Relaxed surfaces of OsRu3P4 (Pm)

Miller indices refer to the conventional cell with roughly a = 5.5 Å, b = 3.2 Å, c = 6.2 Å, beta = 90.1°. A slab's termination, or an adsorbate's site, needn't be the most stable one. Unless it was free, the lattice is the bulk crystal's, which may come from another functional.

A (011) slab (3 Os, 12 P and 9 Ru atoms), relaxed in RPBE with the first 14 atoms held:
24
Lattice="5.5978 0 0 -0.0348 6.9965 0 0 0 21.9013" pbc="T T F"
P 3.895 0.269 6.025
P 4.545 3.812 6.059
Ru 0.013 1.755 6.94
Ru 2.742 5.221 6.941
Ru 2.877 2.281 7.139
Os 5.478 5.816 7.148
P 1.739 0.281 7.641
P 1.046 3.777 7.662
P 4.513 2.405 8.802
P 3.829 5.906 8.804
Ru 5.508 0.447 9.593
Ru 2.856 3.889 9.564
Ru 2.709 0.866 9.808
Os 0.047 4.418 9.835
P 1.082 2.402 10.518
P 1.677 5.914 10.546
P 4.51 1.022 11.746
P 3.822 4.532 11.733
Ru 2.721 2.502 12.229
Ru 0.033 6.031 12.242
Os 5.578 3.092 12.406
Ru 2.754 6.542 12.432
P 1.029 1.043 13.314
P 1.689 4.494 13.348

A (011) slab with H added as an adsorbate (1 H, 3 Os, 12 P and 9 Ru atoms), relaxed in RPBE with the first 14 atoms held:
25
Lattice="5.5978 0 0 -0.0348 6.9965 0 0 0 21.9013" pbc="T T F"
P 1.688 4.495 6.019
P 1.022 1.04 6.053
Os 5.565 3.099 6.95
Ru 2.759 6.542 6.933
Ru 2.712 2.5 7.142
Ru 0.034 6.034 7.137
P 4.505 1.021 7.645
P 3.822 4.53 7.659
P 1.059 2.395 8.809
P 1.695 5.906 8.802
Ru 2.709 0.866 9.593
Os 0.047 4.418 9.566
Ru 5.508 0.447 9.809
Ru 2.856 3.889 9.837
P 4.504 2.41 10.523
P 3.842 5.899 10.532
P 1.746 0.288 11.723
P 1.06 3.79 11.719
Ru 2.84 2.277 12.205
Os -0.021 5.827 12.28
Ru 5.574 1.766 12.409
Ru 2.822 5.224 12.456
P 3.823 0.302 13.306
P 4.502 3.735 13.31
H 0.311 5.82 13.889

A (011) slab with H added as an adsorbate (1 H, 3 Os, 12 P and 9 Ru atoms), relaxed in RPBE with the first 14 atoms held:
25
Lattice="5.5978 0 0 -0.0348 6.9965 0 0 0 21.9013" pbc="T T F"
P 3.895 0.269 6.025
P 4.545 3.812 6.059
Ru 0.013 1.755 6.94
Ru 2.742 5.221 6.941
Ru 2.877 2.281 7.139
Os 5.478 5.816 7.148
P 1.739 0.281 7.641
P 1.046 3.777 7.662
P 4.513 2.405 8.802
P 3.829 5.906 8.804
Ru 5.508 0.447 9.593
Ru 2.856 3.889 9.564
Ru 2.709 0.866 9.808
Os 0.047 4.418 9.835
P 1.674 5.913 10.52
P 1.066 2.409 10.55
P 4.498 1.064 11.73
P 3.815 4.535 11.713
Ru 0.027 6.085 12.208
Ru 2.659 2.486 12.263
Ru 2.764 6.533 12.392
Os 5.503 3.155 12.504
P 1.089 0.967 13.32
P 1.704 4.484 13.35
H 5.083 2.808 14.063

A (011) slab with H added as an adsorbate (1 H, 3 Os, 12 P and 9 Ru atoms), relaxed in RPBE with the first 14 atoms held:
25
Lattice="5.5978 0 0 -0.0348 6.9965 0 0 0 21.9013" pbc="T T F"
P 3.895 0.269 6.025
P 4.545 3.812 6.059
Ru 0.013 1.755 6.94
Ru 2.742 5.221 6.941
Ru 2.877 2.281 7.139
Os 5.478 5.816 7.148
P 1.739 0.281 7.641
P 1.046 3.777 7.662
P 4.513 2.405 8.802
P 3.829 5.906 8.804
Ru 5.508 0.447 9.593
Ru 2.856 3.889 9.564
Ru 2.709 0.866 9.808
Os 0.047 4.418 9.835
P 1.08 2.408 10.528
P 1.676 5.92 10.559
P 4.476 0.989 11.721
P 3.855 4.512 11.729
Ru 2.731 2.492 12.228
Ru 0.024 6.047 12.262
Os 5.576 3.044 12.44
Ru 2.737 6.494 12.474
P 1.011 1.019 13.29
P 1.695 4.45 13.35
H 1.78 4.383 14.773
